Relaxed structures from a DFT study of an O vacancy near the interface of amorphous ZrO2 on amorphous SiO2

They can include metastable forms and reference structures, such as a clean host or a free molecule. Learned potentials proposed many of the starting structures, and made any amorphous part.

A periodic cell (O299Si70Zr80, charge +1, net moment 1 μB), relaxed in HSE06:
449
Lattice="11 11 0 -11 11 0 0 0 24.5741" pbc="T T T"
O -3.93 14.637 0.142
Zr -7.632 10.804 0.246
Si -2.933 13.351 0.227
Zr -2.976 18.351 0.16
Zr 3.269 10.752 0.311
Si 7.872 13.344 0.269
O 6.972 14.748 0.273
O 0.72 8.64 0.428
O 1.239 3.284 0.5
O 1.206 14.312 0.621
O 0.801 19.848 0.665
Zr 4.302 7.568 0.899
Zr -6.65 7.624 0.953
O -3.854 12.229 0.997
O 6.937 12.24 1.036
O -1.778 2.769 1.078
Zr -0.341 4.631 1.078
O -2.184 5.782 1.127
O -1.633 13.796 1.117
O 6.197 7.999 1.246
O -4.734 8.113 1.227
Zr -0.378 15.676 1.216
Zr -0.205 10.236 1.287
O -9.284 11.387 1.286
O -1.984 8.683 1.407
O 1.558 11.233 1.354
Zr -3.693 10.085 1.535
O -2.288 16.795 1.504
O -2.069 19.643 1.498
Zr -0.128 21.553 1.502
Zr 7.205 10.04 1.561
O -7.443 9.363 1.932
O 3.963 11.815 1.946
O -6.872 11.938 1.855
O 3.38 9.222 1.961
Zr -8.584 13.223 1.997
O -1.856 11.115 2.086
O 8.945 11.079 2.073
Zr 2.263 13.134 2.12
O 0.58 5.897 2.303
O 0.604 16.977 2.372
O 3.449 6.646 2.499
O 4.16 14.277 2.541
O -6.793 14.417 2.513
O 3.402 17.734 2.512
Zr -3.233 4.905 2.619
Zr -5.266 12.992 2.761
Zr 5.608 12.887 2.879
O 0.038 1.282 2.953
O 0.214 8.989 2.974
O -5.05 10.837 3.025
O -1.31 4.157 3.096
O 5.797 10.747 3.074
O 0.288 12.715 3.051
O -3.532 14.006 3.075
O 7.313 13.971 3.053
O 0.175 20.188 3.072
Zr -1.844 1.852 3.152
Zr -1.675 12.903 3.164
Zr -3.064 16.009 3.244
O 1.414 3.44 3.304
Zr 1.675 7.565 3.311
O -1.132 15.163 3.287
Zr 1.655 18.73 3.312
O -5.116 5.382 3.385
O -3.389 9.143 3.363
O 7.47 9.081 3.406
O 1.785 14.685 3.447
Zr -1.634 8.19 3.509
Zr -1.677 19.325 3.497
Zr 3.713 10.393 3.602
Zr -7.159 10.539 3.559
Zr 3.836 16.001 3.675
Zr 4.022 5.079 3.751
O -8.441 12.061 3.786
O -4.99 16.442 3.762
O -2.803 6.457 3.876
O 2.597 12.017 4.005
Zr 0.259 4.933 4.301
Zr 0.382 16.108 4.406
O -2.609 17.646 4.369
O -8.141 8.826 4.494
O -2.697 11.576 4.483
O 8.131 11.566 4.506
O -0.05 18.224 4.546
O 2.157 5.892 4.608
O -0.071 7.05 4.568
O 2.768 8.673 4.582
O -5.713 12.734 4.656
O 2.187 17.074 4.693
O 5.316 12.642 4.836
Zr 1.081 1.94 4.87
Zr 6.719 10.021 5.009
Zr -4.197 10.067 4.954
Zr 1.167 13.085 5.021
O -1.121 2.348 5.155
O 3.671 3.773 5.266
Zr -4.404 6.194 5.294
O 4.706 10.032 5.327
O -6.208 10.206 5.315
O -0.963 13.374 5.303
O -1.788 8.836 5.432
O 3.828 14.84 5.395
O -1.844 20.138 5.45
O -4.798 8.181 5.513
O 0.308 11.182 5.524
O 4.54 17.271 5.484
O 6.201 8.064 5.647
O -10.741 11.178 5.603
O -3.305 15.395 5.56
O -3.859 4.303 5.685
O 4.469 6.165 5.674
O 1.103 3.778 5.84
O -1.089 5.178 5.818
O 1.239 14.931 5.876
Zr -4.416 17.114 5.87
O -0.804 16.375 6.105
Zr 4.184 8.209 6.239
Zr -6.787 8.325 6.154
Zr 9.266 11.345 6.173
Zr -1.672 11.431 6.186
Zr -2.241 3.629 6.435
O -8.599 12.357 6.426
Zr -6.656 13.198 6.409
Zr -1.113 18.404 6.371
Zr -0.998 7.185 6.463
Zr 4.389 13.202 6.524
Zr 2.636 5.022 6.626
O 2.319 12.483 6.739
Zr -1.844 14.701 6.684
Zr 2.784 16.149 6.688
O -3.502 10.596 6.838
O -2.955 6.639 6.927
O 7.398 10.568 6.909
Zr 1.258 10.525 7.136
O 0.366 8.551 7.184
O 8.366 12.824 7.246
O -2.565 12.883 7.234
O -2.887 17.721 7.196
Zr -9.646 10.809 7.274
O 0.336 19.37 7.281
O 2.791 9.285 7.409
O -8.23 9.468 7.361
O -5.033 13.83 7.538
O 0.802 5.931 7.57
O 3.319 17.962 7.588
O 3.245 6.748 7.721
O 4.79 11.475 7.709
O 3.609 3.749 7.843
O -6.168 11.623 7.753
O 5.861 13.752 7.849
O -5.894 8.778 7.992
O -0.564 10.963 7.993
O 10.42 11.01 8.002
O 3.378 14.686 7.999
O 1.202 16.736 7.967
O 5.059 8.652 8.078
Zr -4.158 11.995 8.246
O -5.099 16.705 8.175
O -5.263 5.689 8.296
O 0.302 14.117 8.262
O -1.93 4.288 8.372
Zr 6.763 11.892 8.357
Zr 1.624 7.695 8.542
O -2.064 15.191 8.669
Zr 1.625 18.644 8.684
Zr -3.282 5.98 8.843
O 1.007 3.206 8.894
O 2.115 11.154 8.914
Zr -6.993 10.245 9.022
Zr 1.935 13.194 9.019
Zr 3.998 10.228 9.093
O -8.766 11.411 9.081
Zr -3.161 17.011 9.128
Zr -0.066 4.761 9.218
O -1.32 6.75 9.167
Zr -5.803 14.854 9.214
Zr -6.157 7.252 9.341
Zr 0.022 15.747 9.378
O -1.175 17.543 9.36
Zr 4.855 7.209 9.467
Zr 5.033 14.857 9.521
O 6.122 10.424 9.721
O -2.432 12.072 9.684
O 8.457 12.058 9.716
O -4.066 7.613 9.762
O 3.133 8.328 9.847
O -7.83 8.456 9.755
O -4.903 10.557 9.793
O 0.38 9.07 9.887
Zr 10.146 10.757 9.936
O 3.762 13.051 9.876
O -4.645 13.215 9.908
O 0.429 20.075 9.876
O 6.874 7.534 9.957
Zr -0.756 10.884 9.965
O -3.996 4.537 10.147
O 1.026 6.411 10.109
O 3.863 16.657 10.134
Zr 1.976 2.131 10.282
O 3.986 5.512 10.328
O -4.045 15.559 10.298
O 6.146 13.22 10.43
O 0.492 12.304 10.542
O -6.98 13.506 10.466
O 1.135 17.367 10.479
Zr -2.767 13.92 10.631
Zr 8.099 13.877 10.581
O 1.532 14.718 10.568
O 9.029 9.225 10.712
O -1.094 3.911 10.855
Zr -0.638 7.623 10.859
O -1.931 9.337 10.893
O 0.076 1.129 10.962
Zr -3.947 9.229 11.002
Zr -0.522 18.642 11.016
Zr 7.049 9.331 11.115
O -1.042 14.883 11.074
O -6.99 10.651 11.296
O 3.972 10.72 11.348
O -5.897 8.31 11.352
O 5.082 8.38 11.414
O 1.472 4.199 11.465
Zr -5.656 12.312 11.542
Zr 2.428 5.838 11.642
O 4.144 14.808 11.687
Zr 2.656 16.191 11.716
O -2.126 6.557 11.835
Zr 4.387 12.831 11.838
O -2.059 17.702 12.029
Zr 0.272 13.649 12.09
Zr -0.008 2.802 12.22
O -3.884 10.985 12.179
O -1.665 12.54 12.185
Si -6.808 9.329 12.25
Si 4.207 9.427 12.296
O 7.51 10.851 12.304
O -9.023 12.97 12.431
O -3.963 13.428 12.398
O 0.664 6.995 12.494
O 8.489 13.276 12.469
O 2.429 12.725 12.652
O 0.47 18.692 12.691
Si -3.05 12.164 12.944
O -3.706 8.145 13.036
O 2.894 8.845 13.026
O 7.22 8.232 13.148
O -8.116 8.888 13.067
O 5.9 12.761 13.125
Si 7.415 12.205 13.166
O -6.612 12.522 13.233
O 1.027 15.373 13.184
Si -2.598 6.935 13.306
O 3.379 17.142 13.325
O 3.393 6.08 13.377
O -5.755 9.687 13.474
O 5.222 9.836 13.529
Si -2.596 18.127 13.463
Si -8.158 12.531 13.716
O 0.29 12.931 13.948
O 0.287 3.072 14.14
Si 0.195 7.067 14.064
O -1.334 7.624 14.062
O 1.432 10.662 14.115
O -8.815 11.115 14.145
Si 1.73 12.248 14.054
Si -4.778 8.64 14.213
Si 0.11 18.666 14.245
O -3.259 5.811 14.255
Si 6.186 8.794 14.317
Si 2.16 9.273 14.422
O -1.332 15.261 14.441
O -3.249 16.971 14.376
O -1.493 18.899 14.369
Si -8.686 9.558 14.452
O -3.068 11.848 14.521
O -5.565 7.312 14.62
Si 0.264 15.662 14.622
O 0.247 5.623 14.741
Si 4.326 6.194 14.681
O 5.328 7.494 14.71
O 7.876 11.951 14.696
Si 4.232 17.187 14.68
O 1.11 8.134 14.831
O -5.866 15.794 14.819
O 4.754 15.666 14.948
O 0.463 17.242 14.909
O 0.918 19.893 14.904
O -8.219 13.413 15.077
Si -0.173 4.129 15.224
O 2.709 12.729 15.219
O -1.777 3.949 15.269
O -3.8 9.379 15.265
Si -2.552 15.869 15.338
O 7.145 9.516 15.402
Si -2.945 4.975 15.629
O 3.185 9.485 15.631
O -7.7 9.358 15.714
Si -3.184 10.813 15.77
Si 7.888 10.907 15.91
O -3.715 14.877 15.895
O 0.721 14.928 15.982
O 3.515 6.36 16.088
Si -5.321 15.017 16.135
O 3.49 17.588 16.075
O 6.848 15.117 16.25
Si 5.246 14.972 16.338
O -5.994 13.573 16.388
O -1.735 10.804 16.488
O 9.406 10.873 16.503
Si -7.544 13.132 16.521
O 4.781 13.435 16.546
O -1.822 16.517 16.619
O 0.407 3.919 16.699
O -2.383 6.004 16.739
Si 3.274 12.866 16.72
O -4.189 11.239 16.954
O -7.672 11.608 16.986
O 0.222 12.486 16.985
Si 3.431 9.918 17.164
Si -7.587 10.029 17.175
O 7.059 11.376 17.212
O 0.487 1.319 17.321
Si 0.809 13.985 17.285
O 5.001 9.908 17.385
O 3.046 11.451 17.443
O -5.801 15.874 17.441
Si 4.249 6.187 17.526
Si 4.172 17.34 17.531
O 2.604 2.94 17.645
O 2.386 13.891 17.588
O 4.592 15.777 17.589
Si 0.994 2.825 17.726
O -5.41 7.106 17.703
Si -0.997 11.658 17.658
O -6.144 9.698 17.763
Si 10.103 11.598 17.788
O 5.253 7.404 17.864
O 2.656 8.921 18.14
Si -4.748 10.337 18.173
Si 6.242 10.432 18.22
Si -2.074 16.746 18.192
Si -2.06 5.864 18.317
O -8.59 9.383 18.269
O -1.914 12.785 18.416
O -3.378 17.616 18.363
O -1.759 1.789 18.508
O -0.703 6.664 18.641
O -3.869 9.031 18.583
O 0.049 14.501 18.621
O 3.14 6.331 18.697
O 7.04 9.107 18.703
O 3.153 17.839 18.667
O -1.983 4.338 18.796
O -0.543 10.633 18.82
O -0.829 17.542 18.809
Si -4.46 7.55 18.931
Si 6.498 7.595 18.865
O 10.332 10.496 18.945
O -2.377 15.343 18.929
O -3.244 6.543 19.144
O 0.372 3.157 19.188
Si -1.407 14.103 19.235
Si 2.736 7.8 19.299
Si -1.241 3.052 19.398
O -4.895 11.292 19.45
Si 2.542 19.179 19.358
O 5.887 11.254 19.556
O 1.298 7.697 19.941
O 1.095 18.86 19.917
Si -0.233 7.289 20.05
Si -0.374 18.291 20.154
O -5.243 7.451 20.329
Si -1.057 10.236 20.309
O 6.101 7.22 20.392
O 3.766 8.318 20.447
O -1.044 8.634 20.442
Si 9.764 10.177 20.427
O -7.534 8.569 20.646
O -2.552 10.758 20.59
O -1.298 19.567 20.555
O 8.292 10.795 20.652
Si -3.989 11.456 20.763
Si 6.841 11.47 20.838
O -1.414 13.864 20.848
O -1.562 2.878 20.979
O -3.849 13.026 21.049
O 6.971 13.06 21.048
O -0.434 6.165 21.209
Si 4.833 7.505 21.36
Si -6.41 7.67 21.407
O -0.084 10.96 21.378
O -0.425 17.207 21.361
O 10.745 10.866 21.515
O 4.067 6.175 21.856
Si -2.693 13.811 21.852
Si 8.113 13.816 21.897
O 3.902 17.287 21.91
O -4.765 10.789 21.999
O 6.139 10.829 22.136
O -3.248 15.273 22.244
O -3.357 4.297 22.326
O 5.392 8.376 22.621
O 1.091 7.532 22.706
O -5.68 8.44 22.652
O 1.006 1.862 22.77
Si -0.248 6.562 22.772
Si 0.421 11.357 22.847
O 2.597 4.098 22.893
Si -10.615 11.354 22.907
O 0.98 12.891 22.859
Si -0.31 17.617 22.925
O 1.031 18.569 22.942
O -5.811 15.135 22.993
O 2.542 15.126 23.012
O 5.111 15.235 23.026
Si 3.887 5.096 23.062
Si 3.796 16.185 23.115
O -1.532 7.409 23.225
Si -4.878 9.748 23.196
O -9.316 10.313 23.191
O 1.714 10.304 23.152
Si 6.085 9.7 23.263
O -2.441 13.035 23.271
O 8.268 13.001 23.305
Si -4.322 15.564 23.431
O -1.593 18.452 23.375
Si -4.413 4.648 23.505
Si 1.989 2.805 23.66
Si 1.592 8.688 23.677
O -0.082 5.349 23.824
Si 1.945 13.827 23.782
O -4.314 6.181 23.904
O -3.471 9.407 23.928
O -4.247 17.093 23.853
Si 1.569 19.758 23.852
O 7.475 9.37 24.028
O -0.583 11.018 24.035
O -0.2 16.38 23.966
O 3.155 8.646 24.091
O -7.834 8.694 24.153
O 10.452 11.16 24.181
O -7.853 12.859 24.298
O 3.849 5.922 24.443
O -5.681 10.402 24.446
O 3.05 12.816 24.421
O 5.226 10.259 24.535
O 3.819 16.99 24.503
Zr -2.913 7.448 24.569

A periodic cell (O299Si70Zr80), relaxed in HSE06:
449
Lattice="11 11 0 -11 11 0 0 0 24.5741" pbc="T T T"
Zr -2.927 7.454 -0.001
O -3.928 14.634 0.131
Zr -7.628 10.81 0.25
Si -2.928 13.35 0.227
Zr -2.991 18.343 0.159
Zr 3.259 10.752 0.328
Si 7.87 13.333 0.258
O 6.968 14.736 0.258
O 1.231 3.29 0.498
O 0.719 8.637 0.451
O 1.196 14.321 0.632
O 0.812 19.854 0.683
Zr -6.652 7.624 0.948
Zr 4.285 7.566 0.902
O -3.851 12.23 0.992
O 6.935 12.225 1.017
O -1.783 2.76 1.071
Zr -0.357 4.626 1.082
O -2.198 5.779 1.121
O -1.637 13.794 1.127
O 6.182 7.992 1.236
O -4.739 8.132 1.216
Zr -0.404 15.676 1.216
Zr -0.214 10.232 1.313
O -9.293 11.406 1.275
O -1.986 8.682 1.405
O 1.542 11.238 1.369
Zr -3.686 10.098 1.541
O -2.315 16.782 1.5
O -2.084 19.632 1.494
Zr -0.13 21.569 1.507
Zr 7.196 10.037 1.562
O -7.41 9.385 1.918
O -6.87 11.946 1.855
O 3.382 9.232 1.958
O 3.945 11.814 1.96
Zr -8.584 13.233 1.998
O -1.863 11.12 2.102
O 8.935 11.07 2.076
Zr 2.247 13.14 2.14
O 0.552 5.895 2.306
O 0.575 16.986 2.365
O 3.426 6.648 2.496
O 4.146 14.27 2.537
O -6.801 14.428 2.5
O 3.385 17.744 2.497
Zr -3.256 4.893 2.605
Zr -5.271 13.001 2.766
Zr 5.59 12.877 2.882
O 0.016 1.279 2.953
O 0.195 8.985 2.996
O -5.03 10.854 3.026
O 7.296 13.957 3.027
O -1.329 4.146 3.095
O 5.781 10.736 3.073
O 0.273 12.712 3.085
O -3.538 14.006 3.098
O 0.165 20.204 3.068
Zr 9.135 12.849 3.156
Zr -1.688 12.899 3.198
O 1.392 3.435 3.302
O -5.133 5.381 3.345
Zr 1.649 7.551 3.322
O -1.145 15.161 3.294
Zr -3.074 16.022 3.27
Zr 1.644 18.741 3.3
O -3.386 9.145 3.36
O 7.455 9.075 3.404
O 1.775 14.701 3.437
Zr -1.649 8.167 3.518
Zr -1.685 19.335 3.49
Zr 3.695 10.391 3.616
Zr -7.144 10.553 3.562
Zr 4.009 5.081 3.749
Zr 3.818 15.999 3.666
O -8.457 12.058 3.772
O -5.003 16.438 3.794
O -2.816 6.439 3.862
O 2.576 12.014 4.021
Zr 0.233 4.919 4.312
O -2.576 17.654 4.347
Zr 0.371 16.119 4.396
O -8.145 8.841 4.466
O -2.676 11.568 4.519
O 8.101 11.565 4.499
O -0.041 18.248 4.545
O 2.127 5.883 4.594
O -0.093 7.033 4.582
O 2.757 8.664 4.575
O -5.759 12.732 4.644
O 2.178 17.081 4.678
O 5.29 12.634 4.827
Zr 1.062 1.929 4.867
Zr 6.7 10.002 5.016
Zr -4.175 10.056 4.97
Zr 1.15 13.071 5.054
O -1.15 2.348 5.162
O 3.642 3.774 5.24
Zr -4.412 6.179 5.28
O 4.689 10.031 5.339
O -6.189 10.19 5.302
O -0.981 13.391 5.336
O -1.843 8.775 5.445
O 9.134 9.144 5.447
O 3.805 14.829 5.377
O -4.79 8.164 5.493
O 4.539 17.253 5.452
O -3.874 4.271 5.619
O -10.787 11.153 5.561
O 0.275 11.195 5.594
O -3.302 15.423 5.594
O 4.415 6.173 5.671
O 6.17 8.048 5.651
O 1.084 3.762 5.848
O -1.102 5.16 5.843
O 1.214 14.935 5.866
Zr -4.464 17.102 5.931
Zr -6.786 8.305 6.134
O -0.809 16.405 6.097
Zr 9.227 11.35 6.17
Zr 4.147 8.213 6.254
Zr -1.701 11.487 6.277
Zr -2.282 3.63 6.441
O -8.644 12.318 6.408
Zr -6.702 13.203 6.411
Zr -1.108 18.428 6.359
Zr -1.043 7.173 6.487
Zr 4.368 13.199 6.525
Zr 2.629 5.043 6.614
Zr -1.824 14.73 6.708
Zr 2.767 16.137 6.678
O 2.301 12.497 6.76
O -2.995 6.583 6.924
O -3.515 10.624 6.855
O 7.377 10.57 6.905
O 0.327 8.525 7.205
Zr 1.18 10.503 7.22
Zr -9.698 10.706 7.195
O 8.34 12.824 7.248
O -2.885 17.773 7.179
O 0.35 19.434 7.246
O -8.208 9.451 7.299
O -2.61 12.945 7.279
O 2.746 9.267 7.422
O 3.292 17.944 7.54
O 0.806 5.894 7.579
O -5.09 13.84 7.563
O 3.231 6.748 7.741
O 4.786 11.483 7.716
O -6.23 11.64 7.72
O 3.571 3.76 7.807
O 5.854 13.761 7.827
O -5.882 8.738 7.957
O 10.398 11.011 7.99
O 3.378 14.688 7.977
O 1.178 16.73 7.96
O 5.034 8.657 8.087
O -0.61 10.981 8.079
O -5.102 16.763 8.106
O -5.286 5.636 8.296
Zr -4.229 12.013 8.279
O 0.283 14.149 8.259
O -1.947 4.228 8.412
Zr 6.744 11.913 8.374
Zr 1.597 7.681 8.578
O -2.062 15.252 8.691
Zr 1.617 18.628 8.661
Zr -3.32 5.988 8.874
O 2.166 11.161 8.905
Zr -6.969 10.201 8.983
O -8.83 11.359 9.005
Zr 1.932 13.2 9.003
O 1.095 3.229 9.149
O -1.325 6.737 9.117
Zr 3.989 10.221 9.092
Zr -3.174 17.072 9.088
Zr -0.084 4.771 9.187
Zr -6.158 7.239 9.35
Zr -5.878 14.821 9.256
O -1.174 17.579 9.344
Zr 0.023 15.755 9.408
Zr 4.827 7.2 9.474
Zr 5.033 14.864 9.506
O -7.856 8.414 9.684
O 6.128 10.428 9.723
O -4.945 10.575 9.714
O -2.449 12.137 9.725
O 8.475 12.071 9.712
O -4.106 7.551 9.785
O 3.116 8.312 9.867
O 0.389 9.073 9.886
Zr 10.153 10.793 9.931
O 3.76 13.089 9.882
O 0.425 20.105 9.86
O 6.859 7.554 9.958
O -4.684 13.208 9.958
O 0.998 6.365 10.121
Zr -0.836 10.932 10.126
O 3.855 16.625 10.127
O -4.004 4.536 10.181
Zr -8.886 12.92 10.229
O -4.107 15.607 10.236
O 3.949 5.52 10.344
O -7.059 13.531 10.339
O 6.168 13.207 10.387
O 0.595 12.318 10.464
Zr -2.824 14.023 10.548
O 1.123 17.38 10.468
Zr -2.869 2.904 10.562
O 1.552 14.739 10.56
O 9.031 9.265 10.696
Zr -0.701 7.665 10.838
O -1.059 3.918 10.883
O -1.938 9.316 10.912
O 0.065 1.225 10.965
Zr -0.516 18.673 10.998
Zr -4.096 9.235 11.109
Zr 7.047 9.346 11.115
O -7.209 10.604 11.142
O -1.02 14.776 11.098
O -5.996 8.245 11.339
O 3.985 10.727 11.342
O 5.072 8.386 11.424
Zr -5.428 11.908 11.565
Zr 2.394 5.888 11.695
O 4.14 14.808 11.74
Zr 2.669 16.199 11.737
O 1.406 4.282 11.792
Zr 4.397 12.84 11.832
O -2.1 6.491 11.852
O -2.061 17.716 11.996
Zr 0.354 13.583 12.059
Si -6.792 9.39 12.19
O -3.661 10.924 12.241
O -1.263 12.048 12.168
Zr 0.013 2.849 12.276
Si 4.203 9.442 12.303
O 7.527 10.861 12.311
O -9.025 12.949 12.366
O -3.483 13.391 12.388
O 0.65 7.087 12.482
O 8.517 13.294 12.463
O 2.447 12.676 12.674
O 0.478 18.693 12.672
Si -2.708 12.047 12.915
O 2.876 8.898 13.038
O -3.743 8.042 13.052
O 7.228 8.234 13.143
O -8.091 8.94 13.051
O -6.61 12.312 13.145
O 5.924 12.783 13.105
Si 7.436 12.226 13.156
O 1.057 15.373 13.157
Si -2.609 6.873 13.306
O 3.407 6.162 13.4
O 3.384 17.15 13.357
Si -2.588 18.122 13.439
O -5.727 9.65 13.471
O 5.229 9.843 13.533
Si -8.126 12.467 13.639
Si 0.174 7.07 14.046
O 0.355 13.023 13.998
O -1.366 7.577 14.094
O -8.899 11.126 14.134
Si 1.745 12.252 14.097
O 0.164 2.976 14.188
Si -4.768 8.606 14.232
O 1.389 10.676 14.183
Si 0.123 18.646 14.227
O -3.271 5.748 14.26
Si 6.207 8.81 14.315
O -3.234 16.952 14.339
Si 2.128 9.281 14.44
Si -8.697 9.567 14.423
O -1.31 15.244 14.444
O -1.483 18.882 14.35
O -2.823 11.792 14.512
O 0.242 5.577 14.644
Si 0.29 15.631 14.599
Si 4.346 6.229 14.698
O -5.563 7.299 14.7
O 5.362 7.517 14.749
O 7.884 11.983 14.695
Si 4.223 17.189 14.718
O 1.093 8.119 14.842
O -5.855 15.821 14.812
O 0.471 17.219 14.882
O 0.926 19.869 14.892
O -8.166 13.406 14.973
O 4.736 15.663 14.998
Si -0.2 4.129 15.234
O -3.745 9.355 15.241
O 2.766 12.701 15.24
Si -2.535 15.864 15.316
O -1.792 3.948 15.355
O 7.174 9.538 15.388
O 3.168 9.479 15.642
Si -2.968 4.98 15.665
O -7.711 9.375 15.689
Si -3.077 10.769 15.742
Si 7.903 10.93 15.901
O -3.7 14.878 15.878
O 0.751 14.94 15.989
O 3.537 6.372 16.109
Si -5.304 15.021 16.113
O 3.465 17.586 16.11
O -5.981 13.576 16.341
O 6.834 15.133 16.312
Si -7.534 13.138 16.442
Si 5.233 14.978 16.388
O -1.665 10.71 16.542
O 9.421 10.898 16.494
O 4.799 13.433 16.604
O -1.831 16.539 16.602
O 0.443 3.961 16.683
O -2.407 6.04 16.75
Si 3.296 12.849 16.752
O -4.108 11.239 16.895
O -7.681 11.626 16.942
O 0.245 12.481 16.971
Si -7.568 10.049 17.141
Si 3.442 9.904 17.17
O 7.071 11.378 17.21
O 0.497 1.347 17.3
Si 0.825 13.982 17.278
O 5.017 9.892 17.367
O -5.777 15.862 17.434
Si 4.277 6.176 17.539
O 3.065 11.435 17.477
O 2.621 2.959 17.568
O 2.397 13.879 17.603
O 4.575 15.783 17.636
Si 4.155 17.345 17.56
Si 1.016 2.848 17.701
O -5.429 7.116 17.726
O -6.104 9.739 17.684
Si -0.947 11.632 17.667
Si 10.118 11.621 17.777
O 5.28 7.39 17.885
O 2.676 8.9 18.147
Si -4.704 10.357 18.11
Si 6.251 10.428 18.21
Si -2.055 16.739 18.181
Si -2.068 5.889 18.323
O -8.539 9.406 18.27
O -1.885 12.757 18.407
O -3.345 17.618 18.406
O -1.742 1.812 18.497
O -0.708 6.687 18.643
O -3.86 9.036 18.56
O 0.062 14.487 18.618
O 3.169 6.311 18.713
O 7.052 9.108 18.705
O 3.143 17.849 18.701
O -1.968 4.359 18.79
O -0.799 17.524 18.8
Si -4.464 7.568 18.936
Si 6.521 7.594 18.886
O 10.351 10.521 18.935
O -0.457 10.648 18.851
O -2.361 15.325 18.895
O 0.393 3.18 19.166
O -3.253 6.554 19.162
Si -1.397 14.085 19.22
Si 2.754 7.782 19.306
Si -1.222 3.073 19.387
O -4.851 11.32 19.384
Si 2.548 19.207 19.366
O 5.89 11.252 19.545
O 1.316 7.668 19.944
O 1.087 18.909 19.906
Si -0.222 7.29 20.056
Si -0.368 18.301 20.14
O -5.241 7.489 20.339
Si -1.024 10.244 20.317
O 6.117 7.228 20.413
Si 9.772 10.185 20.41
O 3.776 8.313 20.454
O -1.015 8.643 20.453
O -1.308 19.573 20.521
O -2.526 10.763 20.551
O 8.301 10.808 20.631
O -7.539 8.584 20.668
Si -3.972 11.44 20.72
Si 6.848 11.472 20.825
O -1.42 13.857 20.835
O -1.551 2.893 20.966
O 6.981 13.063 21.033
O -3.85 13.002 21.059
O -0.438 6.165 21.211
Si 4.84 7.504 21.372
Si -6.414 7.676 21.417
O -0.083 10.967 21.41
O -0.418 17.227 21.356
O 10.748 10.861 21.512
Si -2.693 13.799 21.847
O 4.072 6.173 21.859
O -4.757 10.72 21.918
Si 8.121 13.821 21.884
O 3.899 17.285 21.9
O 6.151 10.827 22.123
O -3.258 15.26 22.227
O -3.358 4.299 22.315
O 5.385 8.381 22.631
O 1.07 7.545 22.714
O -5.686 8.421 22.678
O 1.001 1.86 22.773
Si -0.262 6.566 22.777
O 2.589 4.099 22.888
Si -10.619 11.35 22.908
Si 0.413 11.363 22.879
O 0.967 12.897 22.882
Si -0.322 17.624 22.925
O -5.817 15.125 22.991
O 2.54 15.125 23.017
O 5.11 15.234 23.012
O 1.021 18.573 22.955
Si 3.884 5.09 23.063
Si 3.794 16.183 23.109
O -1.551 7.41 23.22
Si -4.879 9.748 23.173
O -9.32 10.312 23.194
O 1.706 10.309 23.179
Si 6.08 9.709 23.263
O -2.427 13.038 23.27
O 8.276 13.003 23.29
Si -4.325 15.555 23.42
O -1.608 18.457 23.369
Si -4.415 4.644 23.497
Si 1.983 2.807 23.662
Si 1.581 8.69 23.694
O -0.095 5.353 23.827
Si 1.938 13.833 23.799
O -4.251 17.086 23.831
O -4.318 6.174 23.907
O -3.479 9.417 23.923
Si 1.567 19.761 23.863
O 7.464 9.373 24.032
O -0.221 16.381 23.961
O 3.146 8.641 24.093
O -0.595 11.016 24.06
O -7.837 8.694 24.155
O 10.442 11.151 24.176
O -7.855 12.87 24.3
O 3.845 5.915 24.445
O -5.694 10.454 24.379
O 3.041 12.819 24.434
O 5.212 10.277 24.521
O 3.821 16.989 24.496
